Relaxed structures from a DFT study of one In atom on free-standing pristine monolayer GaS

They can include metastable forms and reference structures, such as a clean host or a free molecule. Learned potentials proposed many of the starting structures, and made any amorphous part.

A slab (Ga32InS32, net moment 1 μB), relaxed in r2SCAN+rVV10:
65
Lattice="14.3082 0 0 -7.1541 12.3913 0 0 0 19" pbc="T T F"
S 5.41 0.997 6.067
S 8.971 1.038 6.145
S 1.855 1.072 6.131
S 7.155 4.132 6.136
S 10.735 4.138 6.149
S 3.567 4.189 6.067
S 1.793 7.242 6.147
S 8.95 7.229 6.149
S 5.384 7.252 6.145
S 0.013 10.325 6.147
S 3.584 10.331 6.121
S 12.56 1.05 6.16
S 0.003 4.136 6.161
S -1.783 7.233 6.157
S -3.571 10.328 6.161
S 7.189 10.354 6.159
Ga 0.07 2.07 7.219
Ga 3.694 2.134 7.188
Ga 7.141 2.056 7.194
Ga 10.754 2.071 7.212
Ga -1.786 5.166 7.226
Ga 1.806 5.171 7.207
Ga 5.35 5.158 7.194
Ga 8.937 5.161 7.216
Ga -3.574 8.263 7.226
Ga 0.011 8.268 7.226
Ga 3.586 8.273 7.21
Ga 7.17 8.28 7.212
Ga -5.328 11.419 7.219
Ga -1.774 11.371 7.207
Ga 1.802 11.362 7.21
Ga 5.371 11.363 7.177
Ga 3.557 2.055 9.62
Ga 7.101 2.061 9.627
Ga 5.334 5.121 9.627
Ga 1.801 5.157 9.65
Ga 3.571 8.257 9.649
Ga 5.324 11.336 9.605
Ga -1.788 11.374 9.65
Ga 1.781 11.357 9.649
Ga 0.045 2.067 9.657
Ga 10.677 2.078 9.652
Ga -1.795 5.159 9.662
Ga 8.929 5.156 9.656
Ga 7.137 8.209 9.652
Ga -3.585 8.259 9.662
Ga -0.004 8.26 9.661
Ga -5.342 11.399 9.657
S 5.346 1.034 10.73
S 8.913 1.033 10.719
S 12.509 1.021 10.693
S 0.003 4.128 10.729
S 3.568 4.114 10.73
S 7.137 4.122 10.711
S 10.721 4.128 10.74
S -1.797 7.225 10.74
S 1.789 7.227 10.727
S 5.35 7.204 10.719
S 8.935 7.222 10.74
S -3.578 10.331 10.729
S -0.002 10.328 10.727
S 3.576 10.326 10.738
S 7.138 10.324 10.693
S 1.681 0.971 10.898
In 6.91 12.251 12.933

A slab (Ga32InS32, net moment 1 μB), relaxed in r2SCAN+rVV10:
65
Lattice="14.3082 0 0 -7.1541 12.3913 0 0 0 19" pbc="T T F"
S 1.807 1.021 6.123
S 5.378 1.014 6.147
S 3.572 4.119 6.146
S 7.134 4.077 6.066
S 10.69 4.153 6.13
S 1.81 7.219 6.15
S 5.39 7.213 6.137
S 8.977 7.27 6.066
S -3.556 10.323 6.147
S 3.595 10.311 6.15
S 7.161 10.334 6.146
S 8.963 1.018 6.164
S 12.51 1.044 6.161
S -0.015 4.131 6.161
S -1.767 7.217 6.164
S 0.02 10.314 6.157
Ga 0.02 2.052 7.178
Ga 3.59 2.052 7.21
Ga 7.163 2.062 7.207
Ga 10.719 2.11 7.22
Ga -1.835 5.149 7.22
Ga 5.403 5.137 7.194
Ga 1.79 5.153 7.214
Ga 8.85 5.215 7.188
Ga 0.023 8.247 7.227
Ga 3.608 8.242 7.217
Ga 7.195 8.24 7.194
Ga -3.571 8.253 7.207
Ga -1.774 11.349 7.226
Ga 1.811 11.344 7.227
Ga -5.349 11.353 7.21
Ga 5.374 11.361 7.213
Ga 0.066 2.026 9.607
Ga 7.176 2.067 9.65
Ga 5.442 5.143 9.628
Ga 8.99 5.136 9.62
Ga -3.568 8.241 9.65
Ga 7.209 8.204 9.628
Ga -5.335 11.34 9.65
Ga 3.608 2.048 9.65
Ga 10.733 2.088 9.658
Ga -1.809 5.15 9.658
Ga 1.867 5.162 9.653
Ga 0.031 8.241 9.663
Ga 3.615 8.239 9.657
Ga -1.76 11.342 9.661
Ga 1.821 11.341 9.662
Ga 5.405 11.291 9.653
S 1.813 1.018 10.74
S 5.391 1.02 10.728
S 8.967 1.023 10.728
S 12.561 1.016 10.695
S 0.034 4.103 10.695
S 3.63 4.115 10.719
S 7.197 4.117 10.73
S -1.768 7.211 10.728
S 1.822 7.212 10.743
S 5.407 7.204 10.712
S 8.975 7.197 10.731
S -3.553 10.31 10.728
S 0.031 10.308 10.74
S 3.608 10.304 10.743
S 7.194 10.287 10.719
S 10.864 4.054 10.899
In -1.52 2.943 12.934

A slab (Ga32InS32, net moment 1 μB), relaxed in r2SCAN+rVV10:
65
Lattice="14.3082 0 0 -7.1541 12.3913 0 0 0 19" pbc="T T F"
S 5.395 1.04 6.149
S 8.965 1.04 6.149
S 0.026 4.136 6.122
S 3.592 4.118 6.144
S 7.18 4.144 6.136
S 10.768 4.118 6.145
S -1.754 7.233 6.147
S 1.806 7.233 6.147
S 5.337 7.223 6.067
S 9.024 7.223 6.067
S 7.18 10.262 6.131
S 1.809 1.003 6.16
S 12.552 1.004 6.16
S -3.549 10.335 6.162
S 0.026 10.334 6.157
S 3.601 10.335 6.162
Ga 0.026 2.074 7.177
Ga 3.596 2.057 7.212
Ga 7.18 2.086 7.215
Ga 10.764 2.057 7.212
Ga -1.758 5.164 7.21
Ga 1.81 5.165 7.21
Ga 5.389 5.194 7.194
Ga 8.971 5.194 7.193
Ga 7.18 8.138 7.19
Ga -3.554 8.256 7.207
Ga 0.026 8.263 7.226
Ga 3.606 8.256 7.207
Ga -5.373 11.31 7.22
Ga 5.425 11.31 7.22
Ga -1.762 11.37 7.227
Ga 1.814 11.37 7.226
Ga 0.026 2.127 9.606
Ga -1.764 5.185 9.649
Ga 1.815 5.185 9.649
Ga 5.413 5.226 9.627
Ga 8.946 5.227 9.627
Ga -3.564 8.267 9.65
Ga 7.18 8.302 9.621
Ga 3.641 2.12 9.652
Ga 7.18 2.096 9.656
Ga 10.719 2.12 9.652
Ga 0.026 8.28 9.661
Ga 3.615 8.267 9.65
Ga -5.36 11.335 9.657
Ga 5.413 11.335 9.658
Ga -1.764 11.382 9.662
Ga 1.816 11.382 9.662
S 1.809 1.064 10.694
S 5.394 1.057 10.741
S 8.966 1.057 10.741
S 12.551 1.064 10.694
S 0.026 4.146 10.738
S 3.617 4.17 10.719
S 7.18 4.165 10.711
S 10.743 4.171 10.719
S -1.765 7.243 10.728
S 1.816 7.243 10.728
S 5.401 7.259 10.73
S 8.958 7.259 10.73
S -3.555 10.339 10.729
S 0.026 10.349 10.74
S 3.607 10.339 10.729
S 7.18 10.469 10.9
In 0.026 0.298 12.933

A slab (Ga32InS32, net moment 1 μB), relaxed in r2SCAN+rVV10:
65
Lattice="14.3082 0 0 -7.1541 12.3913 0 0 0 19" pbc="T T F"
S 1.789 1.095 6.287
S 12.515 1.095 6.287
S 3.591 4.194 6.348
S 10.714 4.193 6.346
S -3.562 10.318 6.329
S 3.558 10.318 6.33
S 5.365 1.051 6.352
S 8.939 1.051 6.351
S -0.002 4.18 6.386
S 7.152 4.167 6.357
S -1.812 7.261 6.399
S 1.809 7.261 6.4
S -0.002 10.337 6.353
S 5.468 7.327 6.68
S 8.838 7.326 6.68
S 7.152 10.322 6.661
Ga -0.002 2.089 7.398
Ga 3.575 2.112 7.392
Ga 7.152 2.096 7.423
Ga 10.729 2.112 7.39
Ga -1.793 11.369 7.42
Ga 1.788 11.369 7.42
Ga -5.273 11.455 7.4
Ga 5.27 11.455 7.4
Ga -1.808 5.195 7.457
Ga 1.805 5.195 7.457
Ga 5.378 5.157 7.49
Ga 8.927 5.156 7.489
Ga -3.563 8.311 7.526
Ga -0.002 8.284 7.452
Ga 3.56 8.311 7.526
Ga 7.153 8.373 8.001
Ga -0.003 2.087 9.84
Ga 3.593 2.117 9.833
Ga 10.71 2.117 9.831
Ga -5.106 11.505 9.797
Ga 5.1 11.507 9.797
Ga 7.151 2.078 9.862
Ga 5.339 5.073 9.906
Ga 8.966 5.07 9.903
Ga -1.805 5.178 9.896
Ga 1.8 5.178 9.896
Ga -0.002 8.271 9.892
Ga -1.771 11.36 9.863
Ga 1.764 11.36 9.863
Ga -3.546 8.28 9.956
Ga 3.543 8.28 9.957
Ga 7.156 8.072 10.586
S 5.357 1.045 10.911
S 8.946 1.045 10.911
S 1.826 1.134 10.944
S 12.477 1.136 10.943
S -0.002 4.136 10.928
S 3.55 4.101 10.988
S 7.152 4.099 10.998
S 10.754 4.101 10.988
S -1.756 7.231 10.993
S 1.753 7.232 10.993
S -0.003 10.341 10.959
S -3.51 10.356 11.026
S 3.504 10.357 11.025
S 5.172 7.035 11.074
S 9.136 7.031 11.073
In 7.149 10.844 11.209
S 7.165 9.086 12.713

A slab (Ga32InS32, net moment 1 μB), relaxed in r2SCAN+rVV10:
65
Lattice="14.3082 0 0 -7.1541 12.3913 0 0 0 19" pbc="T T F"
S 1.751 1.103 7.041
S 7 10.242 7.015
S 3.551 4.14 7.097
S 7.133 4.12 7.148
S -3.499 10.254 7.056
S 0.026 10.273 7.117
S 5.383 1.018 7.168
S 8.929 0.992 7.181
S 12.472 0.982 7.232
S -0.038 4.112 7.151
S 10.698 4.109 7.166
S -1.796 7.19 7.156
S 1.758 7.19 7.188
S 5.324 7.202 7.2
S 8.893 7.215 7.162
S 3.531 10.281 7.167
Ga -5.425 11.323 7.802
Ga -0.038 2.041 8.244
Ga 3.572 2.065 8.195
Ga 7.161 2.068 8.237
Ga -1.813 5.133 8.239
Ga 1.766 5.111 8.229
Ga 5.323 5.118 8.228
Ga 8.91 5.149 8.237
Ga -3.596 8.216 8.2
Ga -0.022 8.24 8.244
Ga 7.11 8.254 8.248
Ga -1.721 11.344 8.233
Ga 10.686 2.055 8.264
Ga 3.531 8.236 8.263
Ga 1.765 11.309 8.25
Ga 5.31 11.309 8.301
Ga -3.878 11.895 9.81
In -6.489 11.632 10.226
Ga 3.581 2.108 10.635
Ga -3.596 8.278 10.631
Ga -0.055 2.111 10.686
Ga 7.165 2.074 10.67
Ga 10.677 2.067 10.697
Ga 1.763 5.101 10.678
Ga 5.32 5.112 10.667
Ga -1.833 5.157 10.678
Ga 8.909 5.176 10.676
Ga -0.018 8.212 10.694
Ga 3.515 8.208 10.705
Ga 7.075 8.263 10.712
Ga -1.547 11.256 10.74
Ga 1.751 11.309 10.704
Ga 5.128 11.258 10.789
S -3.533 10.358 11.616
S 5.388 1.012 11.698
S 12.452 1.014 11.748
S 1.775 1.073 11.714
S -1.839 7.22 11.737
S 5.312 7.157 11.737
S 8.918 7.258 11.719
S 8.912 1.001 11.762
S -0.057 4.148 11.782
S 3.554 4.12 11.796
S 7.133 4.13 11.751
S 10.686 4.136 11.76
S 1.745 7.148 11.76
S 0.089 10.215 11.898
S 3.414 10.23 11.877
S 6.867 10.173 11.985

A slab (Ga32InS32, net moment 1 μB), relaxed in r2SCAN+rVV10:
65
Lattice="14.3082 0 0 -7.1541 12.3913 0 0 0 19" pbc="T T F"
S 1.919 0.977 6.317
S 7.267 10.24 6.317
S -0.013 4.181 6.429
S 3.526 10.312 6.429
S 5.458 1.024 6.514
S 3.589 4.126 6.484
S 7.19 4.109 6.549
S 1.792 7.226 6.47
S 5.375 7.219 6.485
S 8.996 7.152 6.515
S -3.507 10.285 6.5
S 12.614 0.977 6.552
S -1.768 7.177 6.572
S 0.055 10.334 6.573
S 9.059 1.068 6.702
S 10.758 4.011 6.701
Ga 0.183 2.078 7.398
Ga 5.446 11.192 7.398
Ga 3.612 2.036 7.513
Ga 1.782 5.163 7.54
Ga 7.197 8.244 7.513
Ga 3.573 8.266 7.54
Ga -5.336 11.341 7.47
Ga 5.375 5.157 7.562
Ga -3.556 8.232 7.597
Ga 0.031 8.243 7.597
Ga -1.754 11.355 7.597
Ga 7.198 2.064 7.653
Ga -1.771 5.109 7.657
Ga 8.965 5.125 7.652
Ga 1.844 11.37 7.658
Ga 10.889 1.974 7.901
Ga 0.252 2.189 9.815
Ga 5.384 11.077 9.815
Ga -5.383 11.368 9.927
Ga 3.546 2.05 9.952
Ga 1.773 5.187 9.984
Ga 5.33 5.183 9.995
Ga -3.585 8.256 10.027
Ga 0.008 8.256 10.03
Ga 3.548 8.262 9.984
Ga 7.151 8.295 9.952
Ga -1.789 11.367 10.027
In 12.195 1.219 10.126
Ga 7.059 2.109 10.08
Ga -1.764 5.121 10.114
Ga 8.857 5.223 10.08
Ga 1.837 11.358 10.115
S 1.787 1.017 11.046
S 3.55 4.122 11.033
S 5.359 7.255 11.033
S -3.603 10.34 11.049
S 7.166 10.334 11.046
S 5.276 1.04 11.097
S 0.057 4.112 11.123
S 7.084 4.17 11.148
S -1.783 7.236 11.109
S 1.792 7.226 11.097
S 8.891 7.301 11.096
S -0.004 10.317 11.109
S 3.621 10.284 11.123
S 8.578 0.969 11.405
S 10.604 4.478 11.405
Ga 10.301 2.314 11.872
S 11.989 1.339 12.683

A slab (Ga32InS32, net moment 1 μB), relaxed in r2SCAN+rVV10:
65
Lattice="14.3082 0 0 -7.1541 12.3913 0 0 0 19" pbc="T T F"
S 7.362 10.461 5.869
S 1.834 1.22 6.448
S -3.405 10.296 6.446
S 12.537 1.094 6.548
S 5.428 1.085 6.574
S 0.019 4.181 6.63
S 3.645 4.228 6.64
S -1.749 7.243 6.628
S 8.99 7.237 6.55
S 5.373 7.284 6.583
S 3.616 10.329 6.582
S 0.105 10.36 6.641
S 8.993 1.057 6.684
S 10.735 4.148 6.74
S 7.187 4.185 6.682
S 1.857 7.284 6.715
Ga -5.28 11.424 7.208
Ga 7.215 8.531 7.286
Ga 5.617 11.303 7.285
Ga 0.016 2.09 7.648
Ga 3.628 2.125 7.627
Ga -3.561 8.287 7.647
Ga -1.726 11.396 7.626
Ga 7.186 2.1 7.715
Ga -1.752 5.201 7.735
Ga 1.818 5.192 7.715
Ga 5.418 5.265 7.742
Ga 0.026 8.295 7.714
Ga 1.89 11.376 7.742
Ga 10.789 2.051 7.766
Ga 8.945 5.243 7.765
Ga 3.669 8.33 7.785
In 6.681 10.07 9.312
Ga -5.313 11.404 9.718
Ga -0.015 2.012 10.101
Ga 3.588 2.072 10.058
Ga 7.161 2.085 10.15
Ga 1.773 5.149 10.139
Ga -3.642 8.298 10.101
Ga -0.033 8.277 10.139
Ga -1.791 11.389 10.057
Ga 10.766 2.007 10.212
Ga -1.788 5.18 10.164
Ga 5.375 5.215 10.191
Ga 8.896 5.244 10.211
Ga 1.825 11.364 10.191
Ga 3.601 8.291 10.273
S 1.799 0.935 11.026
S -3.67 10.407 11.026
S 5.353 1.041 11.168
S 8.934 1.043 11.249
S -0.005 4.088 11.197
S 3.568 4.104 11.184
S 10.72 4.139 11.208
S 1.738 7.214 11.202
S -1.841 7.269 11.197
S -0.041 10.355 11.182
S 7.145 4.141 11.251
S 12.573 1.047 11.38
S 8.969 7.29 11.377
S 5.209 7.122 11.506
Ga 7.023 8.579 11.494
S 3.39 10.265 11.51
Ga 5.56 11.106 11.495
S 6.722 10.092 13.131

A slab (Ga32InS32, net moment 1 μB), relaxed in r2SCAN+rVV10:
65
Lattice="14.3082 0 0 -7.1541 12.3913 0 0 0 19" pbc="T T F"
S 1.837 1.002 6.288
S 5.421 1.012 6.345
S -0.005 4.147 6.33
S 3.588 4.121 6.349
S 5.374 7.216 6.349
S 8.983 7.182 6.345
S 3.556 10.313 6.329
S 7.2 10.292 6.288
S 7.179 4.111 6.355
S -1.778 7.191 6.397
S 1.792 7.221 6.352
S -3.541 10.3 6.384
S 0.033 10.327 6.398
S 12.51 1.033 6.659
S 9.073 1.072 6.679
S 10.758 3.99 6.678
Ga 3.611 2.041 7.39
Ga 0.123 2.097 7.402
Ga 5.386 5.146 7.421
Ga 1.79 5.154 7.419
Ga 7.188 8.235 7.39
Ga 3.581 8.255 7.419
Ga 5.395 11.228 7.401
Ga -5.351 11.345 7.398
Ga 7.149 2.079 7.488
Ga -1.744 5.151 7.524
Ga 8.923 5.153 7.487
Ga -3.565 8.228 7.455
Ga 0.014 8.248 7.451
Ga 1.817 11.318 7.524
Ga -1.759 11.356 7.455
Ga 10.822 2.008 7.999
Ga 3.626 2.055 9.83
Ga 0.251 2.216 9.799
Ga 7.182 8.216 9.83
Ga 5.355 11.057 9.798
Ga -5.353 11.346 9.839
Ga 7.056 2.088 9.902
Ga 1.795 5.179 9.861
Ga 5.37 5.155 9.86
Ga 8.869 5.229 9.902
Ga -3.577 8.24 9.895
Ga 3.561 8.239 9.861
Ga 0.002 8.254 9.89
Ga -1.775 11.361 9.895
Ga -1.762 5.181 9.954
Ga 1.782 11.319 9.954
Ga 10.56 2.159 10.582
S 1.892 1.015 10.942
S 3.579 4.118 10.91
S 5.373 7.225 10.91
S 7.216 10.237 10.941
S -3.579 10.321 10.928
S 5.321 1.024 10.987
S 7.121 4.144 10.996
S 0.055 4.175 11.024
S 1.795 7.219 10.958
S -1.775 7.254 10.991
S 8.923 7.263 10.986
S 3.561 10.247 11.024
S -0.021 10.293 10.991
S 8.671 0.961 11.07
S 10.652 4.395 11.07
In 12.958 0.773 11.212
S 11.435 1.656 12.712

A slab (Ga32InS32, net moment 1 μB), relaxed in r2SCAN+rVV10:
65
Lattice="14.3082 0 0 -7.1541 12.3913 0 0 0 19" pbc="T T F"
S 3.527 10.277 7.037
S 7.295 10.254 7.013
S 5.377 1.04 7.146
S 12.534 1.157 7.055
S 10.754 4.202 7.113
S 1.816 7.225 7.15
S -0.003 10.319 7.097
S 1.817 1.015 7.16
S 8.938 1.075 7.166
S 3.603 4.133 7.165
S 0.029 4.164 7.152
S 7.187 4.159 7.18
S -1.749 7.242 7.184
S 5.424 7.234 7.233
S 8.994 7.233 7.166
S -3.543 10.324 7.198
Ga 5.418 11.342 7.801
Ga 0.041 2.093 8.196
Ga 3.598 2.064 8.236
Ga 7.14 2.09 8.235
Ga 10.701 2.155 8.226
Ga -1.768 5.176 8.24
Ga 1.818 5.178 8.237
Ga 8.987 5.189 8.248
Ga 0.047 8.287 8.227
Ga 3.608 8.261 8.245
Ga -5.346 11.343 8.247
Ga -1.738 11.364 8.226
Ga 1.786 11.374 8.194
Ga 5.387 5.15 8.264
Ga -3.542 8.254 8.26
Ga 7.214 8.261 8.302
Ga 11.302 0.014 9.794
In 5.679 10.273 10.235
Ga -0.013 2.06 10.626
Ga 1.744 11.359 10.635
Ga 3.575 2.049 10.674
Ga 7.133 2.09 10.669
Ga 10.689 2.344 10.735
Ga 1.806 5.147 10.675
Ga 5.381 5.136 10.696
Ga -1.746 5.191 10.691
Ga 8.996 5.174 10.702
Ga 3.553 8.211 10.687
Ga -3.509 8.253 10.702
Ga 0.057 8.288 10.675
Ga -5.335 11.309 10.711
Ga -1.731 11.364 10.664
Ga 7.352 8.125 10.788
S 12.462 1.069 11.603
S 1.767 1.017 11.717
S 8.943 1.082 11.696
S 0.022 4.109 11.735
S 5.407 7.201 11.747
S -3.496 10.334 11.736
S 3.537 10.311 11.72
S 5.368 1.034 11.75
S 3.585 4.108 11.759
S 7.188 4.14 11.761
S -1.707 7.249 11.758
S 1.791 7.188 11.781
S 0.011 10.331 11.791
S 10.775 4.281 11.896
S 9.1 7.154 11.875
S 7.426 10.172 11.987

A slab (Ga32InS32, net moment 1 μB), relaxed in r2SCAN+rVV10:
65
Lattice="14.3082 0 0 -7.1541 12.3913 0 0 0 19" pbc="T T F"
S 7.424 10.173 7.013
S 10.775 4.282 7.102
S 9.1 7.155 7.124
S 5.367 1.034 7.249
S 3.586 4.108 7.241
S 7.188 4.14 7.238
S 1.794 7.19 7.218
S -1.706 7.25 7.241
S 0.012 10.332 7.204
S 1.766 1.017 7.281
S 8.941 1.083 7.303
S 0.023 4.111 7.263
S 5.407 7.201 7.252
S -3.496 10.335 7.263
S 3.54 10.315 7.285
S 12.461 1.073 7.387
Ga 7.352 8.125 8.212
Ga 3.573 2.049 8.325
Ga 7.131 2.091 8.331
Ga 10.69 2.345 8.263
Ga 1.807 5.148 8.322
Ga 5.382 5.136 8.304
Ga -1.746 5.192 8.307
Ga 8.996 5.175 8.296
Ga 3.557 8.212 8.314
Ga -3.509 8.254 8.296
Ga 0.058 8.29 8.322
Ga -5.336 11.31 8.288
Ga -1.729 11.365 8.334
Ga -0.015 2.06 8.37
Ga 1.741 11.361 8.365
In 5.684 10.273 8.77
Ga 11.301 0.007 9.194
Ga 5.388 5.15 10.737
Ga -3.542 8.253 10.738
Ga 7.216 8.258 10.7
Ga 0.039 2.092 10.8
Ga 3.597 2.064 10.763
Ga 7.14 2.09 10.764
Ga 10.701 2.151 10.769
Ga -1.769 5.175 10.757
Ga 1.818 5.177 10.761
Ga 8.988 5.187 10.75
Ga 0.047 8.287 10.77
Ga 3.609 8.261 10.755
Ga -5.347 11.343 10.752
Ga -1.737 11.364 10.772
Ga 1.782 11.374 10.806
Ga 5.418 11.345 11.199
S 1.815 1.015 11.839
S 8.938 1.075 11.833
S 3.603 4.133 11.834
S 0.028 4.163 11.845
S 7.187 4.159 11.819
S -1.749 7.241 11.813
S 1.815 7.224 11.848
S 5.424 7.233 11.769
S 8.996 7.23 11.834
S -3.543 10.323 11.8
S 5.376 1.039 11.852
S 12.534 1.156 11.947
S 10.755 4.199 11.884
S -0.004 10.318 11.904
S 3.526 10.278 11.96
S 7.295 10.254 11.987
